Relaxed structures: amorphous Ge48Si16S36

A learned potential made each cell by melting and quenching, and DFT then relaxed it at 0 K.

A cell of the glass, with its volume free (48 Ge, 36 S and 16 Si atoms), relaxed in r2SCAN+rVV10:
100
Lattice="13.3355 0 0 0 13.3355 0 0 0 13.3355" pbc="T T T"
S 9.983 6.908 0.069
Ge 8.727 8.744 0.062
S 4.965 9.134 0.091
S 1.855 2.375 0.216
Ge 6.582 7.627 0.435
Si 10.922 0.888 0.537
Ge 1.298 12.563 0.667
Ge 3.241 0.701 0.821
S 13.327 5.209 0.82
Ge 7.787 12.688 0.954
S 11.45 10.564 1.216
Ge 8.234 3.368 1.347
Si 12.132 3.578 1.458
Ge 9.173 10.638 1.537
Ge 2.107 10.416 1.614
Ge 1.56 7.986 1.754
Si 12.687 0.254 1.971
Ge 9.03 1.135 2.032
Ge 4.564 10.182 2.047
Ge 10.305 6.745 2.269
Ge 12.753 6.843 2.286
Ge 10.146 4.344 2.461
Ge 5.942 12.222 2.525
S 13.17 2.206 2.767
S 2.665 4.13 2.921
Ge 6.438 4.148 2.898
Ge 6.577 6.733 2.852
Ge 4.324 0.744 3.032
S 1.176 11.157 3.606
Si 4.358 3.174 3.716
Ge 4.94 8.403 3.746
Ge 8.945 9.933 3.914
Ge 2.699 7.391 3.973
Ge 8.71 7.44 3.968
S 13.071 5.604 4.192
Ge 11.89 12.894 4.196
Ge 9.836 0.972 4.367
Ge 7.101 11.502 4.579
Ge 2.795 12.749 4.57
Ge 9.763 3.532 4.721
S 7.449 3.675 4.934
Ge 11.021 10.689 4.989
Ge 2.337 4.985 5.106
Ge 1.704 9.446 5.116
S 1.653 1.168 5.457
Ge 5.468 9.97 5.607
S 4.314 3.626 5.746
Ge 9.682 5.848 5.756
Ge 11.992 6.712 5.862
Ge 8.208 13.263 5.901
Ge 12.71 9.091 5.982
Si 13.177 0.271 6.143
Ge 3.335 10.952 6.308
Ge 6.699 1.872 6.741
Ge 9.815 11.608 6.903
S 6.494 6.908 7.065
S 11.863 1.518 7.248
S 12.923 5.628 7.629
Si 6.392 8.974 7.57
S 0.205 12.067 7.565
Si 8.426 6.224 7.788
Ge 3.731 12.989 7.94
S 8.527 2.533 7.989
Ge 8.59 9.798 8.177
S 12.809 9.16 8.295
Ge 11.347 12.897 8.434
Ge 2.581 9.669 8.596
S 9.553 7.773 8.713
S 5.956 12.414 8.697
Si 13.313 7.202 8.978
Si 8.009 4.253 9.134
S 4.957 9.118 9.331
S 5.873 4.313 9.527
S 2.085 7.198 9.549
Ge 2.462 11.893 9.825
Ge 9.264 13.32 10.133
Si 5.579 11.005 10.18
Si 8.805 10.936 10.302
S 3.754 1.796 10.635
S 12.707 0.462 10.901
S 9.242 4.096 10.872
S 1.406 4.276 10.902
S 12.509 6.787 10.919
Si 1.218 6.373 11.408
S 10.01 9.458 11.462
S 4.042 11.626 11.536
Si 6.058 4.643 11.638
S 13.248 10.194 11.557
S 7.098 10.593 11.574
Ge 0.814 12.275 11.594
S 6.633 6.685 11.708
Si 10.914 13.026 11.871
Ge 7.451 0.534 11.995
Si 2.919 3.239 11.977
Ge 4.839 0.517 12.186
Ge 7.724 3.091 12.299
Si 11.444 10.818 12.44
S 4.379 4.444 12.946
S 2.28 7.403 12.917
S 11.568 2.723 12.96

A cell of the glass, with its volume free (48 Ge, 36 S and 16 Si atoms), relaxed in r2SCAN+rVV10:
100
Lattice="13.2645 0 0 0 13.2645 0 0 0 13.2645" pbc="T T T"
Si 5.107 11.519 0.282
Ge 1.917 6.266 0.538
S 8.29 3.699 0.816
Ge 6.742 13.116 1.019
Ge 5.106 1.699 1.071
Ge 9.061 5.809 1.116
S 12.84 3.173 1.26
Ge 0.824 0.982 1.509
S 2.664 4.176 1.501
S 1.825 10.842 1.523
Si 5.482 5.689 1.798
Ge 11.796 13.207 1.931
S 7.166 7.091 2.054
S 13.137 7.958 2.054
Ge 10.047 9.682 2.121
Ge 3.981 10.943 2.288
Ge 3.498 6.96 2.481
S 10.628 1.763 2.643
S 10.591 5.555 2.661
Ge 5.622 3.46 2.754
Si 1.027 3.647 2.757
Si 0.445 9.883 2.833
Ge 11.114 7.712 3.13
Ge 11.682 11.112 3.261
Ge 7.549 12.619 3.306
Ge 4.479 8.914 3.526
Ge 8.141 10.274 3.511
S 1.354 1.787 3.652
S 3.885 12.752 3.699
Ge 9.153 1.143 4.143
S 0.37 5.128 4.103
Ge 6.814 8.302 4.088
Ge 7.443 2.996 4.35
Ge 2.461 5.877 4.535
Ge 4.076 4.07 4.618
Si 5.695 12.826 4.807
S 0.93 9.636 4.888
S 5.427 5.843 5.319
Ge 3.087 9.285 5.455
Ge 10.884 7.973 5.568
S 8.96 10.974 5.64
Si 8.442 7.366 5.715
S 10.282 4.255 5.842
Ge 7.623 5.056 5.802
S 10.619 0.754 5.898
Ge 6.13 1.613 5.929
Ge 11.347 10.586 5.885
S 5.655 11.352 6.466
Ge 4.096 2.742 6.608
S 2.193 12.657 6.631
Ge 11.898 5.854 6.718
Ge 2.794 7.234 6.71
Si 3.546 11.062 6.928
Si 10.069 2.5 7.02
Ge 7.814 1.926 7.637
S 0.829 8.047 7.744
S 7.835 8.231 7.68
Ge 7.957 10.619 7.738
Si 2.856 1.096 7.755
Ge 7.06 4.191 8.033
S 1.008 1.949 8.336
Si 4.746 4.22 8.389
Si 4.285 6.537 8.537
S 10.802 6.466 8.69
S 11.229 2.744 8.83
S 3.516 10.2 8.885
Si 1.532 9.385 9.225
S 4.176 0.658 9.338
S 7.835 0.612 9.446
S 1.12 5.213 9.513
Ge 6.215 7.896 9.483
S 0.41 11.171 9.525
Si 10.552 4.617 9.627
S 10.196 10.427 9.636
Si 1.659 3.161 9.985
Ge 8.236 4.383 10.071
Ge 4.054 2.782 10.248
Si 2.684 6.522 10.24
Ge 6.176 10.427 10.487
Si 11.895 11.117 10.745
Ge 7.37 6.384 11.149
S 1.853 8.324 11.062
S 11.809 13.208 11.086
Ge 7.881 2.078 11.179
Ge 8.565 10.694 11.291
S 0.346 2.55 11.511
Ge 11.074 4.951 11.914
S 3.445 5.533 12.004
Ge 5.671 2.816 12.157
S 3.695 12.409 12.248
Ge 9.547 6.972 12.283
S 12.112 9.926 12.487
Ge 8.418 12.998 12.484
Ge 9.897 2.833 12.604
Ge 0.158 4.546 12.645
Ge 5.74 5.239 12.661
S 5.842 9.679 12.749
Ge 9.928 9.412 12.924
Ge 10.691 0.381 13.032
Ge 2.98 1.221 13.098

A cell of the glass, with its volume free (48 Ge, 36 S and 16 Si atoms), relaxed in r2SCAN+rVV10:
100
Lattice="13.2918 0 0 0 13.2918 0 0 0 13.2918" pbc="T T T"
Ge 11.531 1.209 0.024
Si 8.246 7.064 0.015
S 6.54 5.78 0.07
S 7.306 8.925 0.309
Ge 1.413 8.99 0.39
Ge 12.285 12.106 0.566
Si 12.661 6.05 0.765
Si 6.407 13.244 0.895
Si 10.657 4.889 0.997
S 8.35 12.353 1.008
Ge 12.392 8.434 1.069
S 2.205 1.518 1.273
Ge 2.925 12.534 1.293
S 9.46 6.549 1.707
Si 6.171 2.518 1.935
S 4.662 4.021 1.987
Si 6.441 5.193 2.123
S 4.856 9.492 2.238
Si 2.807 8.805 2.333
S 0.58 5.382 2.411
S 10.964 3.345 2.467
S 7.759 3.653 2.789
S 5.837 0.64 2.867
Ge 12.3 11.786 3.043
S 3.254 6.827 3.115
Si 1.19 1.931 3.228
Si 12.893 3.71 3.293
S 9.676 9.418 3.31
Ge 11.952 9.286 3.378
Si 4.991 7.872 3.608
S 6.706 6.656 3.697
Ge 2.907 12.005 3.748
S 10.408 12.932 3.723
S 1.826 9.953 3.828
Ge 0.747 13.105 4.192
S 2.696 2.906 4.356
Si 9.5 11.175 4.464
S 7.387 11.348 4.493
Ge 10.394 5.401 4.753
Ge 12.027 7.462 5.092
S 12.284 4.015 5.398
S 0.915 7.09 5.466
S 4.908 9 5.506
Ge 4.558 12.074 5.67
Ge 7.316 9.436 5.756
S 8.059 1.251 6.044
Ge 1.004 0.288 6.565
Ge 2.426 2.444 6.61
S 6.062 4.126 6.601
Ge 0.894 5.156 6.714
Ge 10.433 11.285 6.742
Ge 4.603 1.003 6.784
Ge 9.254 5.669 7.228
Si 6.608 2.153 7.33
S 11.086 1.366 7.394
S 3.598 6.189 7.402
Ge 11.001 7.454 7.387
Ge 2.693 12.009 7.382
Ge 5.023 7.898 7.596
Ge 12.336 12.683 7.6
Ge 9.142 13.254 7.574
S 6.894 10.808 7.733
Ge 7.322 7.059 8.196
Si 4.94 4.781 8.322
Ge 12.975 6.582 8.511
Ge 10.31 9.523 8.463
Ge 1.938 10.348 9.032
Ge 4.188 13.269 9.009
Ge 9.148 3.875 9.087
Ge 8.027 9.323 9.176
Si 11.054 2.367 9.327
S 3.581 3.55 9.342
Ge 4.084 9.288 9.484
Ge 7.195 2.333 9.69
S 13.003 3.217 9.661
S 6.288 5.699 9.718
Ge 5.51 11.292 9.651
Ge 0.451 8.568 9.806
Ge 8.532 0.161 9.982
Ge 12.347 12.274 10.021
Si 12.434 5.193 10.341
Ge 11.74 9.938 10.43
Ge 4.661 1.937 10.68
Ge 7.713 11.214 10.763
Ge 10.777 0.631 10.947
Ge 10.091 5.117 10.95
Ge 1.352 12.031 10.851
S 2.125 0.892 11.075
S 3.917 7.809 11.193
S 9.297 7.205 11.447
Si 1.818 7.779 11.657
Ge 0.685 5.671 12.096
S 1.934 3.876 12.512
Ge 0.71 1.948 12.564
S 9.685 3.816 12.752
Ge 11.16 10.077 12.888
Ge 8.682 10.57 12.93
Ge 1.247 11.38 13.224
S 6.668 1.863 13.265
S 4.799 12.178 13.274

A cell of the glass, with its volume free (48 Ge, 36 S and 16 Si atoms), relaxed in r2SCAN+rVV10:
100
Lattice="13.3067 0 0 0 13.3067 0 0 0 13.3067" pbc="T T T"
S 0.16 1.047 0.111
Ge 12.333 5.481 0.243
Ge 4.245 13.029 0.319
S 1.053 4.479 0.472
Ge 11.495 7.729 0.624
S 8.013 0.48 0.705
Ge 9.388 10.436 1.037
Ge 10.976 3.659 1.118
S 6.157 5.672 1.07
Si 8.299 5.855 1.335
S 5.747 11.095 1.425
S 8.833 3.812 1.758
Ge 5.526 7.741 1.76
Si 7.734 11.949 1.765
Ge 2.952 7.473 1.926
Ge 2.205 5.14 2.318
Ge 13.102 10.432 2.266
Ge 10.922 9.324 2.515
S 5.141 2.43 2.556
Ge 3.79 0.478 2.762
S 1.915 1.772 3.038
S 12.289 3.185 3.066
Si 3.369 3.276 3.304
Ge 1.181 8.661 3.318
S 0.148 12.345 3.396
S 6.831 8.374 3.505
S 9.665 1.296 3.572
Ge 8.374 6.678 3.614
S 7.538 12.002 3.924
Ge 0.372 4.89 3.969
Ge 12.738 7.107 4.375
Ge 10.383 7.913 4.433
Si 10.892 2.661 4.676
Si 8.336 0.393 4.951
Ge 4.163 13.098 5.119
S 1.994 9.844 5.275
Si 0.643 11.701 5.327
S 3.612 3.85 5.383
Ge 7.86 4.927 5.423
Ge 4.722 10.743 5.4
S 6.759 1.633 5.666
S 10.223 4.364 5.652
S 12.016 1.252 5.786
Ge 1.457 4.059 6.06
Ge 2.014 0.127 6.272
S 12.292 10.641 6.28
S 5.212 7.293 6.583
Si 0.524 1.913 6.74
S 13.213 7.312 6.712
S 8.033 9.747 6.832
S 9.152 13.111 6.837
Ge 10.029 8.34 7.005
Si 0.585 9.386 7.008
S 8.483 6.469 7.276
Si 7.394 0.85 7.562
Si 6.947 7.957 7.559
Ge 1.582 5.906 7.783
Ge 4.359 11.109 7.834
Ge 3.762 7.115 8.407
Ge 2.946 13.014 8.476
S 7.676 2.701 8.564
S 4.069 1.743 8.841
S 11.072 2.617 8.83
Ge 6.211 12.365 8.755
Si 12.966 1.642 8.912
Ge 7.858 10.546 9.123
Ge 1.285 10.141 9.153
Ge 3.593 9.359 9.42
Ge 10.807 8.314 9.612
S 6.777 8.529 9.595
S 12.625 12.985 9.632
S 4.545 5.643 9.83
Ge 0.792 6.097 10.131
Ge 13.192 8.399 10.109
S 0.787 2.829 10.309
Ge 9.68 6.223 10.374
Ge 1.535 12.551 10.396
Si 7.937 2.19 10.616
S 8.868 0.266 10.664
Si 4.705 1.378 10.822
Ge 9.701 10.147 10.764
Si 11.237 3.168 10.887
S 5.444 12.682 10.957
Ge 11.953 5.386 11.081
Ge 2.823 5.359 11.526
Si 1.346 1.26 11.645
S 9.175 3.555 11.612
S 6.154 2.694 11.654
Ge 3.658 9.472 11.915
S 3.266 1.891 12.41
Ge 2.462 11.54 12.547
Ge 0.053 8.617 12.57
Ge 8.25 9.161 12.61
Ge 10.913 11.369 12.619
Si 9.689 0.136 12.66
Ge 11.418 1.795 12.829
Ge 9.359 7.006 12.777
Ge 2.342 7.577 12.806
Ge 5.832 9.354 13.179
Ge 0.102 10.958 13.21

A cell of the glass, with its volume free (48 Ge, 36 S and 16 Si atoms), relaxed in r2SCAN+rVV10:
100
Lattice="13.4049 0 0 0 13.4049 0 0 0 13.4049" pbc="T T T"
Ge 6.209 2.652 0.016
Si 9.303 11.871 0.24
Ge 4.581 4.594 0.264
S 7.113 7.523 0.714
Ge 4.215 10.919 0.652
S 11.255 12.604 0.665
Ge 3.666 8.529 0.765
Ge 1.891 11.843 0.926
S 9.106 4.493 1.038
S 10.533 8.098 1.187
Ge 0.229 9.992 1.243
Si 11.191 4.387 1.532
S 2.031 2.348 1.868
S 12.037 2.51 1.903
Si 8.52 8.517 1.86
Ge 8.304 10.824 2.136
Ge 5.388 7.574 2.236
Ge 5.946 11.346 2.317
Ge 1.765 8.406 2.372
Ge 11.912 11.484 2.538
Ge 1.737 0.219 2.606
Ge 6.427 2.095 2.57
Ge 4.183 5.483 2.553
Ge 1.729 5.915 2.917
Si 10.809 7.369 3.155
S 11.725 5.489 3.289
Ge 5.895 13.336 3.628
Ge 5.349 9.492 3.737
S 8.687 7.284 3.769
Ge 11.23 1.738 3.879
Ge 4.946 3.594 3.947
Ge 12.984 13.245 3.922
Ge 8.642 2.061 3.996
Ge 9.702 11.514 4.013
Ge 3.472 0.01 4.284
Ge 2.978 9.434 4.326
S 11.95 8.51 4.488
Ge 8.054 13.244 4.996
S 1.991 5.997 5.253
Si 3.678 2.049 5.417
S 11.881 3.146 5.599
Ge 2.664 11.541 5.593
Ge 10.488 9.821 5.675
Ge 8.528 3.962 5.777
Si 3.092 7.683 5.918
Ge 6.267 9.158 5.921
Ge 8.592 8.266 5.951
Ge 0.298 12.017 6.046
Ge 6.078 3.95 6.059
S 5.153 7.265 6.532
Ge 5.667 1.601 6.742
S 2.223 2.872 6.691
S 10.86 0.033 6.991
Ge 9.007 6.075 7.059
Si 10.935 2.186 7.228
Ge 12.373 10.279 7.317
Ge 7.236 13.068 7.307
S 13.257 8.193 7.476
Ge 3.698 4.488 7.556
Si 6.119 10.884 7.608
S 8.971 2.793 7.683
Ge 3.814 11.494 7.759
Si 1.943 8.059 7.912
S 0.746 13.221 7.927
S 10.752 6.011 8.487
Si 12.218 0.268 8.637
S 7.472 5.804 8.726
S 2.107 6.116 8.856
Si 5.097 1.879 9.02
S 12.105 2.349 9.003
S 3.639 0.202 9.214
Ge 2.821 9.868 9.234
S 6.729 9.626 9.265
Ge 8.395 0.31 9.496
S 4.07 3.587 9.649
Si 12.377 10.692 9.747
Si 9.22 5.548 9.91
S 11.491 12.579 10.31
S 6.686 1.684 10.362
Ge 4.793 9.397 10.548
Ge 1.107 10.716 10.708
S 11.713 9.039 10.896
S 9.49 3.697 10.962
Ge 1.589 6.543 11.278
Ge 7.57 12.075 11.281
Si 3.858 13.113 11.339
S 9.264 6.835 11.621
Ge 3.877 7.504 11.924
Ge 5.281 11.351 11.912
S 0.733 1.374 11.984
S 5.421 5.889 12.036
S 9.023 10.48 12.063
Ge 1.658 12.681 12.054
Ge 0.254 8.866 12.193
Si 9.932 5.044 12.533
S 2.4 4.373 12.797
S 4.173 1.266 12.867
S 8.138 0.121 13.035
S 12.007 5.079 13.101
Si 2.228 2.289 13.171

A cell of the glass, with its volume free (48 Ge, 36 S and 16 Si atoms), relaxed in r2SCAN+rVV10:
100
Lattice="13.2512 0 0 0 13.2512 0 0 0 13.2512" pbc="T T T"
Ge 1.031 0.131 0.121
Ge 1.799 2.557 0.541
Ge 13.041 8.135 0.706
Ge 10.614 8.331 0.665
Ge 4.131 10.193 0.804
Ge 4.374 5.896 0.938
S 10.816 2.686 0.953
Ge 6.849 13.114 0.994
Ge 9.444 6.198 1.066
Ge 6.545 10.649 1.144
S 4.601 0.452 1.257
S 0.762 10.147 1.344
Ge 12.899 3.661 1.414
Ge 10.854 12.173 1.736
S 2.228 5.583 1.835
Si 13.244 12.075 1.864
Ge 10.188 9.913 2.47
Ge 0.729 7.017 2.701
S 2.143 2.15 2.837
Si 4.162 1.77 2.865
S 5.575 3.377 2.904
Ge 4.882 7.158 3.041
Ge 3.792 9.383 3.104
Ge 7.736 0.43 3.234
Ge 7.822 9.726 3.209
Ge 8.631 5.566 3.301
Ge 8.918 2.94 3.463
Ge 12.606 5.139 3.525
Si 10.098 0.126 3.685
S 0.803 12.607 3.797
Ge 7.143 7.408 3.922
Ge 1.67 8.815 4.144
S 10.94 1.96 4.264
Si 6.46 2.057 4.384
Ge 11.331 10.108 4.645
Ge 10.562 6.033 4.714
Ge 7.167 11.656 4.663
Ge 4.938 10.644 4.856
S 4.515 1.222 4.966
Ge 3.622 6.146 5
Ge 0.409 10.742 5.009
S 0.548 4.032 5.146
S 10.287 12.023 5.385
S 7.751 2.991 5.669
Ge 11.012 8.126 6.029
Ge 3.538 12.295 6.094
Si 6.438 7.024 6.201
Ge 2.082 7.632 6.268
S 5.173 5.306 6.417
S 10.545 4.589 6.483
Ge 5.296 9.082 6.716
Si 12.623 4.772 6.769
Ge 13.061 7.094 6.996
S 2.558 2.688 7.289
Ge 1.636 11.135 7.268
Ge 7.193 12.24 7.32
S 12.628 0.803 7.446
S 8.047 6.564 7.532
Ge 9.122 8.546 7.636
S 4.968 12.706 7.884
Ge 3.153 9.154 8.057
Ge 7.135 9.938 8.072
Si 0.762 2.175 8.359
S 9.294 1.941 8.576
S 12.99 3.996 8.765
Si 11.08 0.87 8.962
S 12.319 9.693 9.119
S 10.238 12.149 9.092
Si 8.386 0.076 9.235
S 5.434 2.072 9.305
Si 3.363 2.52 9.264
Si 12.942 7.586 9.301
Ge 4.166 11.25 9.678
Ge 0.473 11.55 9.768
Ge 10.258 8.793 9.888
S 1.791 1.275 10.022
S 6.675 5.242 9.981
S 1.502 7.076 10.214
S 11.251 6.785 10.277
Ge 6.096 9.807 10.32
S 3.375 4.204 10.589
Si 5.433 3.704 10.676
S 4.826 7.96 10.666
S 11.903 1.561 10.806
S 9.532 4.116 11.311
S 1.89 10.375 11.27
S 4.238 12.812 11.431
Si 12.584 12.938 11.643
Si 7.61 4.845 11.83
Ge 8.048 12.825 11.824
Ge 9.874 9.804 12.113
Ge 1.577 8.168 12.187
Ge 7.519 10.402 12.166
Ge 10.446 12.2 12.541
S 6.328 3.263 12.552
Si 2.831 11.824 12.741
Ge 3.98 8.035 12.809
S 12.605 5.121 12.872
S 7.587 6.592 13.034
Si 10.597 4.477 13.105
